Relaxed structures from a DFT study of the Σ13 (510)[001] symmetric tilt grain boundary in CsCl-type NiAl

They can include metastable forms and reference structures, such as a clean host or a free molecule. Learned potentials proposed many of the starting structures, and made any amorphous part.

One form of the boundary (44 Al and 44 Ni atoms), relaxed in r2SCAN:
88
Lattice="2.8638 0 0 0 14.6024 0 0 0 25.3194" pbc="T T T"
Al 0 1.412 0.317
Ni 1.432 8.681 0.352
Ni 1.432 5.921 0.807
Al 0 13.191 0.843
Ni 1.432 3.118 1.423
Al 0 10.363 1.451
Ni 1.432 0.264 1.986
Al 0 7.572 2.021
Al 0 4.824 2.51
Ni 1.432 12.076 2.505
Al 0 1.948 3.079
Ni 1.432 9.221 3.18
Ni 1.432 6.473 3.709
Al 0 13.735 3.669
Ni 1.432 3.751 4.159
Al 0 11.012 4.193
Ni 1.432 0.717 4.839
Al 0 8.071 4.975
Al 0 5.406 5.453
Ni 1.432 12.76 5.454
Al 0 2.5 5.642
Ni 1.432 9.843 5.719
Ni 1.432 4.048 6.91
Ni 1.432 7.017 6.91
Al 0 11.438 6.91
Al 0 14.391 6.91
Ni 1.432 9.843 8.101
Al 0 2.5 8.177
Al 0 5.406 8.366
Ni 1.432 12.76 8.366
Al 0 8.071 8.845
Ni 1.432 0.717 8.981
Al 0 11.012 9.626
Ni 1.432 3.751 9.66
Ni 1.432 6.473 10.11
Al 0 13.735 10.15
Ni 1.432 9.221 10.639
Al 0 1.948 10.741
Al 0 4.824 11.31
Ni 1.432 12.076 11.315
Ni 1.432 0.264 11.834
Al 0 7.572 11.798
Ni 1.432 3.118 12.397
Al 0 10.363 12.368
Ni 1.432 5.921 13.012
Al 0 13.191 12.977
Al 0 1.412 13.502
Ni 1.432 8.681 13.467
Al 0 4.239 14.111
Ni 1.432 11.485 14.083
Ni 1.432 14.338 14.646
Al 0 7.03 14.681
Ni 1.432 2.526 15.165
Al 0 9.779 15.169
Al 0 12.654 15.739
Ni 1.432 5.381 15.84
Al 0 0.867 16.329
Ni 1.432 8.13 16.369
Ni 1.432 10.851 16.819
Al 0 3.59 16.853
Ni 1.432 13.886 17.498
Al 0 6.531 17.635
Ni 1.432 1.843 18.114
Al 0 9.196 18.113
Al 0 12.102 18.302
Ni 1.432 4.759 18.378
Al 0 0.212 19.569
Al 0 3.164 19.569
Ni 1.432 7.585 19.569
Ni 1.432 10.554 19.569
Ni 1.432 4.759 20.76
Al 0 12.102 20.837
Ni 1.432 1.843 21.025
Al 0 9.196 21.026
Al 0 6.531 21.504
Ni 1.432 13.886 21.641
Al 0 3.59 22.286
Ni 1.432 10.851 22.32
Al 0 0.867 22.81
Ni 1.432 8.13 22.77
Ni 1.432 5.381 23.299
Al 0 12.654 23.4
Ni 1.432 2.526 23.974
Al 0 9.779 23.97
Al 0 7.03 24.458
Ni 1.432 14.338 24.493
Al 0 4.239 25.028
Ni 1.432 11.485 25.056

One form of the boundary (44 Al and 44 Ni atoms), relaxed in r2SCAN:
88
Lattice="2.8638 0 0 0 14.6024 0 0 0 25.309" pbc="T T T"
Al 0 2.687 0.109
Al 0 0 0.576
Ni 1.432 7.301 0.576
Al 0 11.915 1.044
Ni 1.432 4.348 1.22
Al 0 9.075 1.602
Ni 1.432 1.585 1.837
Al 0 6.103 2.234
Ni 1.432 13.543 2.275
Ni 1.432 10.846 2.698
Al 0 3.234 2.947
Ni 1.432 7.83 3.224
Al 0 0.536 3.59
Ni 1.432 4.963 3.902
Al 0 12.489 3.985
Al 0 9.613 4.244
Ni 1.432 2.139 4.796
Al 0 6.634 5.014
Ni 1.432 14.176 5.437
Ni 1.432 11.275 5.496
Al 0 3.96 5.613
Ni 1.432 8.379 5.726
Al 0 1.208 6.903
Ni 1.432 5.651 6.903
Al 0 9.937 6.903
Al 0 12.782 6.903
Ni 1.432 8.379 8.081
Al 0 3.96 8.194
Ni 1.432 11.275 8.311
Ni 1.432 14.176 8.37
Al 0 6.634 8.793
Ni 1.432 2.139 9.011
Al 0 9.613 9.563
Al 0 12.489 9.822
Ni 1.432 4.963 9.905
Al 0 0.536 10.217
Ni 1.432 7.83 10.583
Al 0 3.234 10.86
Ni 1.432 10.846 11.109
Ni 1.432 13.543 11.532
Al 0 6.103 11.573
Ni 1.432 1.585 11.969
Al 0 9.075 12.205
Ni 1.432 4.348 12.587
Al 0 11.915 12.763
Al 0 0 13.231
Ni 1.432 7.301 13.231
Al 0 2.687 13.698
Ni 1.432 10.254 13.875
Al 0 5.527 14.256
Ni 1.432 13.018 14.492
Ni 1.432 1.059 14.93
Al 0 8.499 14.889
Ni 1.432 3.757 15.353
Al 0 11.369 15.602
Ni 1.432 6.772 15.878
Al 0 14.066 16.244
Al 0 2.114 16.639
Ni 1.432 9.64 16.557
Al 0 4.99 16.899
Ni 1.432 12.464 17.451
Al 0 7.968 17.669
Ni 1.432 0.426 18.091
Ni 1.432 3.327 18.15
Al 0 10.642 18.268
Ni 1.432 6.224 18.38
Al 0 1.821 19.558
Al 0 4.665 19.558
Ni 1.432 8.951 19.558
Al 0 13.394 19.558
Ni 1.432 6.224 20.736
Al 0 10.642 20.848
Ni 1.432 0.426 21.025
Ni 1.432 3.327 20.966
Al 0 7.968 21.447
Ni 1.432 12.464 21.665
Al 0 4.99 22.217
Al 0 2.114 22.477
Ni 1.432 9.64 22.559
Al 0 14.066 22.872
Ni 1.432 6.772 23.238
Al 0 11.369 23.514
Ni 1.432 3.757 23.763
Ni 1.432 1.059 24.186
Al 0 8.499 24.227
Ni 1.432 13.018 24.624
Al 0 5.527 24.86
Ni 1.432 10.254 25.241

One form of the boundary (42 Al and 42 Ni atoms), relaxed in r2SCAN:
84
Lattice="2.8638 0 0 0 14.6024 0 0 0 24.2142" pbc="T T T"
Al 0 2.595 0.016
Ni 1.432 7.163 0.396
Al 0 14.31 0.629
Ni 1.432 4.37 0.955
Al 0 11.523 1.101
Al 0 8.832 1.581
Ni 1.432 1.404 1.712
Al 0 6.049 2.056
Ni 1.432 13.17 2.304
Al 0 3.155 2.668
Ni 1.432 10.474 2.882
Ni 1.432 7.714 3.234
Al 0 0.302 3.393
Ni 1.432 4.907 3.668
Al 0 12.145 4.049
Ni 1.432 1.993 4.433
Al 0 9.281 4.521
Al 0 6.559 4.883
Ni 1.432 14.042 5.188
Al 0 3.769 5.251
Ni 1.432 10.853 5.686
Ni 1.432 8.094 6.225
Al 0 1.16 6.531
Ni 1.432 5.399 6.47
Al 0 12.735 6.672
Al 0 9.573 7.645
Al 0 3.943 7.777
Al 0 6.84 7.899
Ni 1.432 14.247 8.033
Ni 1.432 11.432 8.074
Ni 1.432 2.189 8.598
Ni 1.432 5.247 9.219
Ni 1.432 8.266 9.433
Al 0 12.69 9.451
Al 0 0.721 9.86
Al 0 3.51 10.355
Ni 1.432 10.907 10.459
Al 0 6.479 10.744
Ni 1.432 13.735 11.127
Al 0 9.147 11.323
Ni 1.432 1.913 11.527
Ni 1.432 4.756 11.932
Al 0 12.007 12.124
Ni 1.432 7.44 12.503
Al 0 0.292 12.736
Ni 1.432 10.232 13.062
Al 0 3.08 13.208
Al 0 5.77 13.688
Ni 1.432 13.198 13.819
Al 0 8.553 14.163
Ni 1.432 1.432 14.411
Al 0 11.448 14.775
Ni 1.432 4.129 14.989
Ni 1.432 6.888 15.341
Al 0 14.301 15.5
Ni 1.432 9.695 15.775
Al 0 2.457 16.156
Ni 1.432 12.609 16.54
Al 0 5.321 16.628
Al 0 8.043 16.99
Ni 1.432 0.561 17.296
Al 0 10.834 17.358
Ni 1.432 3.749 17.793
Ni 1.432 6.508 18.332
Ni 1.432 9.203 18.577
Al 0 13.442 18.638
Al 0 1.867 18.779
Al 0 5.03 19.753
Al 0 10.659 19.885
Al 0 7.762 20.006
Ni 1.432 0.355 20.14
Ni 1.432 3.171 20.181
Ni 1.432 12.414 20.705
Ni 1.432 9.355 21.326
Ni 1.432 6.336 21.54
Al 0 1.912 21.558
Al 0 13.882 21.967
Al 0 11.093 22.462
Ni 1.432 3.695 22.567
Al 0 8.124 22.851
Ni 1.432 0.867 23.234
Al 0 5.455 23.43
Ni 1.432 12.689 23.634
Ni 1.432 9.847 24.039

One form of the boundary (86 Al and 86 Ni atoms), relaxed in r2SCAN:
172
Lattice="5.7275 0 0 2.8638 14.6024 0 0 0 24.8273" pbc="T T T"
Ni 2.854 7.214 0.427
Ni 5.738 7.214 0.427
Al 4.296 14.404 0.463
Al 7.159 14.407 0.455
Ni 2.852 4.29 1.007
Ni 5.739 4.29 1.007
Al 4.296 11.689 0.963
Al 7.159 11.691 0.957
Al 4.296 8.926 1.513
Al 7.159 8.931 1.518
Ni 2.868 1.437 1.671
Ni 5.723 1.437 1.671
Al 1.432 6.023 2.058
Al 4.296 6.025 2.071
Ni 2.864 13.34 2.153
Ni 5.728 13.34 2.153
Al 1.432 3.136 2.724
Al 4.296 3.142 2.72
Ni 2.86 10.632 2.696
Ni 5.731 10.632 2.696
Ni 2.862 7.726 3.151
Ni 5.729 7.726 3.151
Al 1.432 0.391 3.384
Al 4.296 0.393 3.386
Ni 2.863 4.871 3.711
Ni 5.729 4.871 3.711
Al 4.296 12.32 3.883
Al 7.159 12.331 3.873
Al 4.296 9.376 4.263
Al 7.159 9.371 4.302
Ni 2.863 2.037 4.532
Ni 5.728 2.037 4.532
Al 4.296 6.549 4.834
Al 1.432 6.555 4.831
Ni 2.864 14.098 5.217
Ni 5.728 14.098 5.217
Al 1.432 3.824 5.369
Al 4.296 3.826 5.368
Ni 2.836 11.109 5.406
Ni 5.755 11.109 5.406
Ni 2.867 8.1 6.001
Ni 5.725 8.1 6.001
Al 1.432 1.174 6.647
Al 4.296 1.179 6.643
Ni 2.853 5.531 6.589
Ni 5.738 5.531 6.589
Al 7.159 12.749 6.691
Al 4.296 12.757 6.678
Al 4.296 9.853 6.804
Al 7.159 9.813 6.952
Al 1.432 4.049 7.919
Al 4.296 4.05 7.915
Al 4.296 7.07 8.026
Al 1.432 7.15 8.076
Ni 2.905 11.354 8.094
Ni 5.687 11.354 8.094
Ni 2.861 14.19 8.127
Ni 5.731 14.19 8.127
Ni 2.865 2.195 8.674
Ni 5.726 2.195 8.674
Ni 7.159 9.66 9.245
Al 4.296 9.715 9.295
Ni 2.862 5.346 9.376
Ni 5.729 5.346 9.376
Al 7.159 12.557 9.544
Al 4.296 12.619 9.564
Al 1.432 0.687 9.929
Al 4.296 0.673 9.921
Ni 2.905 7.902 10.073
Ni 5.686 7.902 10.073
Al 1.432 3.476 10.477
Al 4.296 3.476 10.474
Ni 2.864 10.953 10.774
Ni 5.727 10.953 10.774
Al 1.432 6.275 11.14
Al 4.296 6.264 11.154
Ni 2.855 13.702 11.215
Ni 5.737 13.702 11.215
Ni 2.867 1.819 11.626
Ni 5.724 1.819 11.626
Al 7.159 9.124 11.699
Al 4.296 9.118 11.809
Ni 2.863 4.558 12.207
Ni 5.728 4.558 12.207
Al 4.296 12.036 12.386
Al 7.159 12.047 12.398
Ni 2.854 7.388 12.841
Ni 5.738 7.388 12.841
Al 1.432 0.196 12.868
Al 4.296 0.198 12.877
Al 1.432 2.912 13.371
Al 4.296 2.914 13.376
Ni 2.852 10.313 13.421
Ni 5.739 10.313 13.421
Al 1.432 5.672 13.932
Al 4.296 5.676 13.926
Ni 2.868 13.165 14.085
Ni 5.723 13.165 14.085
Al 4.296 8.577 14.484
Al 7.159 8.58 14.471
Ni 2.864 1.263 14.567
Ni 5.728 1.263 14.567
Ni 2.86 3.97 15.11
Ni 5.731 3.97 15.11
Al 4.296 11.461 15.133
Al 7.159 11.467 15.138
Ni 2.862 6.876 15.565
Ni 5.729 6.876 15.565
Al 4.296 14.209 15.8
Al 7.159 14.211 15.797
Ni 2.863 9.731 16.125
Ni 5.729 9.731 16.125
Al 1.432 2.271 16.287
Al 4.296 2.282 16.297
Al 1.432 5.231 16.715
Al 4.296 5.227 16.676
Ni 2.863 12.566 16.946
Ni 5.728 12.566 16.946
Al 7.159 8.048 17.245
Al 4.296 8.053 17.248
Ni 2.864 0.504 17.63
Ni 5.728 0.504 17.63
Ni 2.836 3.494 17.819
Ni 5.755 3.494 17.819
Al 4.296 10.776 17.781
Al 7.159 10.778 17.783
Ni 2.867 6.503 18.415
Ni 5.725 6.503 18.415
Ni 2.853 9.071 19.003
Ni 5.738 9.071 19.003
Al 4.296 1.845 19.092
Al 1.432 1.853 19.104
Al 4.296 13.423 19.057
Al 7.159 13.428 19.061
Al 4.296 4.749 19.218
Al 1.432 4.79 19.366
Al 4.296 10.552 20.328
Al 7.159 10.554 20.333
Al 4.296 7.533 20.44
Ni 2.861 0.413 20.541
Ni 5.731 0.413 20.541
Ni 2.905 3.248 20.508
Ni 5.687 3.248 20.508
Al 7.159 7.453 20.49
Ni 2.865 12.407 21.088
Ni 5.726 12.407 21.088
Ni 1.432 4.943 21.659
Al 4.296 4.887 21.708
Ni 2.862 9.256 21.789
Ni 5.729 9.256 21.789
Al 1.432 2.046 21.957
Al 4.296 1.983 21.977
Al 4.296 13.929 22.335
Al 7.159 13.916 22.342
Ni 2.905 6.7 22.486
Ni 5.686 6.7 22.486
Al 4.296 11.126 22.887
Al 7.159 11.126 22.891
Ni 2.864 3.649 23.188
Ni 5.727 3.649 23.188
Ni 2.855 0.9 23.628
Ni 5.737 0.9 23.628
Al 4.296 8.339 23.568
Al 7.159 8.327 23.554
Ni 2.867 12.783 24.04
Ni 5.724 12.783 24.04
Al 1.432 5.478 24.112
Al 4.296 5.484 24.222
Ni 2.863 10.045 24.621
Ni 5.728 10.045 24.621
Al 1.432 2.555 24.812
Al 4.296 2.566 24.799

The cleaved cell (44 Al and 44 Ni atoms), relaxed in r2SCAN:
88
Lattice="2.8638 0 0 0 14.6024 0 0 0 38.3194" pbc="T T F"
Al 0 2.566 6.281
Ni 1.432 0.957 7.335
Ni 1.432 3.724 7.837
Al 0 10.766 7.791
Al 0 13.783 8.191
Ni 1.432 6.414 8.39
Ni 1.432 9.178 8.866
Al 0 2.031 8.958
Ni 1.432 12.064 9.28
Al 0 4.825 9.468
Ni 1.432 0.269 9.995
Al 0 7.532 9.964
Al 0 10.344 10.509
Ni 1.432 3.144 10.627
Al 0 13.149 11.039
Ni 1.432 5.886 11.242
Al 0 1.392 11.668
Ni 1.432 8.651 11.663
Ni 1.432 11.476 12.2
Al 0 4.221 12.321
Ni 1.432 14.289 12.759
Al 0 7.017 12.865
Al 0 9.78 13.315
Ni 1.432 2.492 13.354
Al 0 12.623 13.865
Ni 1.432 5.37 14.031
Al 0 0.822 14.468
Ni 1.432 8.132 14.526
Al 0 3.57 15.036
Ni 1.432 10.836 14.978
Ni 1.432 13.84 15.622
Al 0 6.527 15.806
Ni 1.432 1.81 16.253
Al 0 9.179 16.273
Al 0 12.08 16.451
Ni 1.432 4.754 16.56
Al 0 0.183 17.708
Al 0 3.129 17.73
Ni 1.432 7.569 17.744
Ni 1.432 10.53 17.723
Ni 1.432 4.715 18.939
Al 0 12.083 18.986
Ni 1.432 1.804 19.18
Al 0 9.175 19.19
Al 0 6.498 19.671
Ni 1.432 13.858 19.792
Al 0 3.544 20.456
Ni 1.432 10.843 20.464
Ni 1.432 8.105 20.93
Al 0 0.832 20.974
Ni 1.432 5.334 21.475
Al 0 12.633 21.556
Ni 1.432 2.48 22.148
Al 0 9.775 22.11
Al 0 6.996 22.611
Ni 1.432 14.305 22.655
Al 0 4.184 23.205
Ni 1.432 11.491 23.225
Al 0 1.372 23.815
Ni 1.432 8.673 23.784
Ni 1.432 5.864 24.283
Al 0 13.181 24.349
Ni 1.432 3.053 24.929
Al 0 10.366 24.9
Al 0 7.546 25.43
Ni 1.432 0.258 25.49
Al 0 4.747 26.002
Ni 1.432 12.061 26.022
Al 0 1.927 26.642
Ni 1.432 9.221 26.57
Ni 1.432 6.436 27.093
Al 0 13.764 27.175
Ni 1.432 3.63 27.692
Al 0 10.908 27.684
Al 0 8.088 28.258
Ni 1.432 0.831 28.402
Al 0 5.354 28.779
Ni 1.432 12.595 28.759
Ni 1.432 9.739 29.326
Al 0 2.535 29.475
Ni 1.432 7.063 30.023
Al 0 14.253 30.057
Ni 1.432 4.27 30.378
Al 0 11.448 30.443
Al 0 8.722 31.184
Al 0 5.774 31.523
Ni 1.432 12.996 31.517
Ni 1.432 10.446 32.039

The cleaved cell (44 Al and 44 Ni atoms), relaxed in r2SCAN:
88
Lattice="2.8638 0 0 0 14.6024 0 0 0 38.3194" pbc="T T F"
Ni 1.432 6.998 5.998
Ni 1.432 9.582 6.461
Al 0 5.291 6.912
Al 0 8.059 7.558
Al 0 10.856 7.9
Ni 1.432 3.773 8.173
Al 0 13.684 8.624
Ni 1.432 6.437 8.739
Al 0 2.007 9.011
Ni 1.432 9.215 9.245
Ni 1.432 11.995 9.582
Al 0 4.77 9.808
Ni 1.432 0.309 10.118
Al 0 7.562 10.365
Ni 1.432 3.05 10.846
Al 0 10.395 10.843
Al 0 13.174 11.338
Ni 1.432 5.882 11.513
Al 0 1.336 11.877
Ni 1.432 8.707 12.002
Ni 1.432 11.514 12.533
Al 0 4.179 12.553
Ni 1.432 14.282 13.06
Al 0 7.022 13.166
Ni 1.432 2.448 13.553
Al 0 9.81 13.655
Al 0 12.645 14.191
Ni 1.432 5.346 14.261
Al 0 0.822 14.741
Ni 1.432 8.141 14.824
Al 0 3.53 15.254
Ni 1.432 10.87 15.303
Ni 1.432 13.859 15.942
Al 0 6.517 16.083
Ni 1.432 1.803 16.541
Al 0 9.186 16.579
Ni 1.432 4.714 16.767
Al 0 12.102 16.781
Al 0 0.195 18.022
Al 0 3.146 17.982
Ni 1.432 7.578 18.034
Ni 1.432 10.541 18.037
Ni 1.432 4.777 19.147
Al 0 12.085 19.31
Ni 1.432 1.842 19.455
Al 0 9.186 19.5
Al 0 6.528 19.955
Ni 1.432 13.878 20.1
Al 0 3.609 20.686
Ni 1.432 10.839 20.796
Al 0 0.88 21.24
Ni 1.432 8.108 21.25
Ni 1.432 5.373 21.72
Al 0 12.655 21.86
Ni 1.432 2.562 22.38
Al 0 9.758 22.438
Al 0 6.993 22.935
Ni 1.432 14.365 22.927
Al 0 4.257 23.472
Ni 1.432 11.483 23.52
Al 0 1.457 24.05
Ni 1.432 8.632 24.128
Ni 1.432 5.893 24.644
Al 0 13.206 24.589
Ni 1.432 3.162 25.182
Al 0 10.342 25.194
Ni 1.432 0.31 25.688
Al 0 7.535 25.839
Ni 1.432 12.052 26.245
Al 0 4.822 26.376
Al 0 1.991 26.831
Ni 1.432 9.231 26.887
Al 0 13.753 27.338
Ni 1.432 6.493 27.631
Al 0 10.956 27.944
Ni 1.432 3.644 27.995
Ni 1.432 0.796 28.461
Al 0 8.204 28.717
Ni 1.432 12.648 28.989
Al 0 5.312 29.267
Al 0 2.43 29.628
Ni 1.432 9.975 29.585
Al 0 14.292 30.155
Ni 1.432 4.02 30.74
Al 0 11.529 30.822
Ni 1.432 1.287 31.308
Ni 1.432 13.267 31.72
Al 0 2.933 32.321
